Relaxed structures: P21/c Pt5Se4(001) on Fm-3m Au(111)

4 cells of Pt5Se4(001) on 16 of Au(111), with [110] along [2-31]; the film is strained by +0.5% and −4.8% in the plane and +2.5% along its normal. The learned potential PET-MAD placed the film on the substrate, for up to three pairs of terminations. DFT then relaxed up to 6 Å on each side of the interface, with the rest of the substrate held and the rest of the film rigid, and the same atoms of each slab alone.

The interface (80 Au, 60 Pt and 48 Se atoms), relaxed in r2SCAN+rVV10:
188
Lattice="-1.4537 7.5535 0 -14.5368 -5.0357 0 0 0 40.32" pbc="T T F"
Au -14.535 -3.36 6.79
Au -11.628 -3.36 6.79
Au -13.082 -0.842 6.79
Au -10.174 -0.842 6.79
Au -7.267 -0.842 6.79
Au -4.359 -0.842 6.79
Au -14.535 1.676 6.79
Au -11.628 1.676 6.79
Au -8.721 1.676 6.79
Au -5.813 1.676 6.79
Au -2.906 1.676 6.79
Au -10.174 4.194 6.79
Au -7.267 4.194 6.79
Au -4.359 4.194 6.79
Au -1.452 4.194 6.79
Au -2.906 6.712 6.79
Au -13.083 -2.522 9.218
Au -10.176 -2.522 9.218
Au -14.537 -0.004 9.218
Au -11.629 -0.004 9.218
Au -8.722 -0.004 9.218
Au -5.814 -0.004 9.218
Au -2.907 -0.004 9.218
Au -13.083 2.514 9.218
Au -10.176 2.514 9.218
Au -7.268 2.514 9.218
Au -4.361 2.514 9.218
Au -1.454 2.514 9.218
Au -8.722 5.032 9.218
Au -5.814 5.032 9.218
Au -2.907 5.032 9.218
Au -1.453 7.55 9.218
Au -13.083 -4.196 11.589
Au -14.537 -1.679 11.589
Au -11.629 -1.679 11.589
Au -8.722 -1.679 11.589
Au -5.815 -1.679 11.589
Au -13.083 0.839 11.589
Au -10.176 0.839 11.589
Au -7.268 0.839 11.589
Au -4.361 0.839 11.589
Au -1.454 0.839 11.589
Au -11.629 3.357 11.589
Au -8.722 3.357 11.589
Au -5.815 3.357 11.589
Au -2.907 3.357 11.589
Au -4.361 5.875 11.589
Au -1.454 5.875 11.589
Au -14.517 -3.377 13.906
Au -13.08 -0.882 13.948
Au -10.149 -0.873 13.946
Au -4.361 -0.821 13.94
Au -14.497 1.651 13.94
Au -5.815 1.729 13.948
Au -2.937 1.69 13.925
Au -10.157 4.178 13.935
Au -7.263 4.246 13.948
Au -1.45 4.229 13.926
Au -2.914 6.742 13.932
Au -11.618 -3.401 13.971
Au -7.275 -0.823 13.956
Au -11.599 1.665 13.951
Au -8.706 1.677 13.956
Au -4.379 4.223 13.966
Au -11.605 -0.13 16.238
Au -1.442 2.523 16.17
Au -13.04 -2.632 16.331
Au -10.131 -2.578 16.308
Au -7.284 -2.455 16.323
Au -5.798 0.123 16.258
Au -2.902 0.089 16.331
Au -15.958 2.484 16.262
Au -10.147 2.477 16.342
Au -7.279 2.569 16.296
Au -2.884 5.082 16.29
Au -14.518 -0.083 16.363
Au -8.708 0.011 16.379
Au -13.026 2.406 16.376
Au -4.364 2.638 16.372
Au -5.84 5.144 16.382
Pt -12.704 0.685 18.65
Pt -4.638 -0.652 18.659
Pt -9.401 3.795 18.702
Pt -1.395 2.536 18.814
Se -13.549 -2.818 18.905
Se -10.281 0.309 18.876
Se -7.027 3.378 18.859
Se -3.698 6.553 18.881
Se -10.326 -3.343 18.959
Se -7.055 -0.281 18.977
Se -15.091 1.03 19.017
Se -3.786 2.846 18.986
Pt -13.524 -4.681 20.603
Pt -7.595 -1.983 20.619
Pt -10.257 -1.528 20.576
Pt -12.962 -1.074 20.572
Pt -1.702 0.724 20.61
Pt -4.335 1.128 20.613
Pt -6.994 1.563 20.571
Pt -9.703 2.024 20.581
Pt -12.326 2.459 20.589
Pt -3.731 4.711 20.581
Pt -6.421 5.147 20.552
Pt -1.056 4.339 20.658
Se -12.952 -2.902 22.202
Se -4.914 -0.603 22.203
Se -9.681 0.21 22.212
Se -12.898 0.733 22.199
Se -1.647 2.564 22.223
Se -6.424 3.332 22.185
Se -9.639 3.835 22.213
Se -3.145 6.46 22.209
Pt -10.572 -3.308 22.514
Pt -7.297 -0.185 22.527
Pt -15.289 1.098 22.54
Pt -4.044 2.947 22.52
Pt -14.575 -2.702 24.244
Pt -3.309 -0.814 24.244
Pt -11.304 0.445 24.244
Pt -8.033 3.593 24.244
Se -10.83 -1.864 24.586
Se -7.559 1.283 24.586
Se -15.554 2.542 24.586
Se -4.288 4.431 24.586
Se -7.034 -1.657 24.674
Se -15.029 -0.398 24.674
Se -3.763 1.49 24.674
Se -11.758 2.749 24.674
Pt -12.706 -2.394 26.122
Pt -9.435 0.754 26.122
Pt -6.164 3.901 26.122
Pt -2.893 7.048 26.122
Pt -8.917 -1.771 26.23
Pt -5.175 -1.138 26.181
Pt -13.17 0.121 26.181
Pt -5.646 1.377 26.23
Pt -1.904 2.01 26.181
Pt -13.641 2.636 26.23
Pt -9.899 3.269 26.181
Pt -2.375 4.524 26.23
Se -14.583 -2.507 27.686
Se -3.317 -0.619 27.686
Se -11.312 0.64 27.686
Se -8.042 3.788 27.686
Se -10.792 -2.301 27.765
Se -7.521 0.846 27.765
Se -15.516 2.105 27.765
Se -4.25 3.993 27.765
Pt -7.051 -1.463 28.113
Pt -15.046 -0.204 28.113
Pt -3.78 1.684 28.113
Pt -11.775 2.943 28.113
Pt -14.314 -3.981 29.83
Pt -11.043 -0.834 29.83
Pt -7.772 2.314 29.83
Pt -4.501 5.461 29.83
Se -5.446 -1.7 30.138
Se -8.649 -1.162 30.147
Se -13.441 -0.441 30.138
Se -2.175 1.447 30.138
Se -5.378 1.986 30.147
Se -10.17 2.706 30.138
Se -13.373 3.245 30.147
Se -2.107 5.133 30.147
Pt -14.022 -2.235 31.74
Pt -2.756 -0.346 31.74
Pt -10.751 0.913 31.74
Pt -7.48 4.06 31.74
Pt -8.65 -2.979 31.756
Pt -11.352 -2.584 31.812
Pt -5.379 0.168 31.756
Pt -8.081 0.563 31.812
Pt -13.374 1.427 31.756
Pt -2.108 3.316 31.756
Pt -4.81 3.71 31.812
Pt -1.539 6.857 31.812
Se -14.574 -3.902 33.45
Pt -5.706 -1.653 33.524
Se -8.096 -1.303 33.504
Se -11.303 -0.755 33.45
Pt -13.701 -0.394 33.524
Pt -2.435 1.494 33.524
Se -4.826 1.844 33.504
Se -8.032 2.393 33.45
Pt -10.43 2.753 33.524
Se -12.821 3.103 33.504
Se -1.555 4.992 33.504
Se -4.762 5.54 33.45

The strained slab of P21/c Pt5Se4(001) alone (60 Pt and 48 Se atoms), relaxed in r2SCAN+rVV10:
108
Lattice="-1.4537 7.5535 0 -14.5368 -5.0357 0 0 0 28" pbc="T T F"
Pt -4.633 -0.616 6.631
Pt -12.629 0.643 6.631
Pt -1.363 2.531 6.631
Pt -9.358 3.79 6.631
Se -13.513 -2.838 6.688
Se -10.242 0.309 6.688
Se -6.971 3.456 6.688
Se -3.7 6.603 6.688
Se -10.294 -3.406 6.765
Se -7.023 -0.259 6.765
Se -15.018 1 6.765
Se -3.752 2.889 6.765
Pt -7.576 -1.935 8.447
Pt -10.249 -1.56 8.374
Pt -12.947 -1.152 8.424
Pt -1.681 0.736 8.424
Pt -4.305 1.212 8.447
Pt -6.978 1.588 8.374
Pt -9.676 1.995 8.424
Pt -12.3 2.471 8.447
Pt -14.973 2.847 8.374
Pt -1.034 4.359 8.447
Pt -3.707 4.735 8.374
Pt -6.406 5.142 8.424
Se -12.948 -2.967 10.013
Se -4.892 -0.556 10.033
Se -9.677 0.181 10.013
Se -12.887 0.703 10.033
Se -1.622 2.591 10.033
Se -6.406 3.328 10.013
Se -9.617 3.85 10.033
Se -3.135 6.475 10.013
Pt -10.555 -3.302 10.346
Pt -7.284 -0.154 10.346
Pt -15.28 1.105 10.346
Pt -4.014 2.993 10.346
Pt -14.559 -2.685 12.066
Pt -3.293 -0.797 12.066
Pt -11.289 0.462 12.066
Pt -8.018 3.609 12.066
Se -10.815 -1.847 12.409
Se -7.544 1.3 12.409
Se -15.539 2.559 12.409
Se -4.273 4.447 12.409
Se -7.018 -1.641 12.497
Se -15.014 -0.382 12.497
Se -3.748 1.507 12.497
Se -11.743 2.766 12.497
Pt -12.69 -2.377 13.945
Pt -1.424 -0.489 13.945
Pt -9.419 0.77 13.945
Pt -6.149 3.918 13.945
Pt -5.159 -1.121 14.004
Pt -13.154 0.138 14.004
Pt -1.888 2.026 14.004
Pt -9.884 3.285 14.004
Pt -8.901 -1.754 14.053
Pt -5.631 1.393 14.053
Pt -13.626 2.652 14.053
Pt -2.36 4.54 14.053
Se -14.568 -2.49 15.509
Se -3.302 -0.602 15.509
Se -11.297 0.657 15.509
Se -8.026 3.804 15.509
Se -10.776 -2.285 15.587
Se -7.505 0.863 15.587
Se -15.501 2.122 15.587
Se -4.235 4.01 15.587
Pt -7.035 -1.447 15.936
Pt -15.031 -0.188 15.936
Pt -3.765 1.701 15.936
Pt -11.76 2.96 15.936
Pt -14.298 -3.964 17.653
Pt -11.027 -0.817 17.653
Pt -7.757 2.33 17.653
Pt -4.486 5.478 17.653
Se -5.43 -1.683 17.961
Se -8.633 -1.145 17.97
Se -13.425 -0.425 17.961
Se -2.159 1.464 17.961
Se -5.363 2.002 17.97
Se -10.155 2.723 17.961
Se -13.358 3.261 17.97
Se -2.092 5.149 17.97
Pt -8.634 -2.962 19.579
Pt -11.336 -2.568 19.634
Pt -14.006 -2.218 19.562
Pt -2.74 -0.33 19.562
Pt -5.364 0.185 19.579
Pt -8.065 0.579 19.634
Pt -10.736 0.929 19.562
Pt -13.359 1.444 19.579
Pt -2.093 3.332 19.579
Pt -4.795 3.727 19.634
Pt -7.465 4.077 19.562
Pt -1.524 6.874 19.634
Se -14.558 -3.885 21.273
Pt -5.69 -1.637 21.347
Se -8.081 -1.286 21.327
Se -11.288 -0.738 21.273
Pt -13.686 -0.378 21.347
Pt -2.42 1.511 21.347
Se -4.81 1.861 21.327
Se -8.017 2.409 21.273
Pt -10.415 2.77 21.347
Se -12.805 3.12 21.327
Se -1.539 5.008 21.327
Se -4.746 5.556 21.273
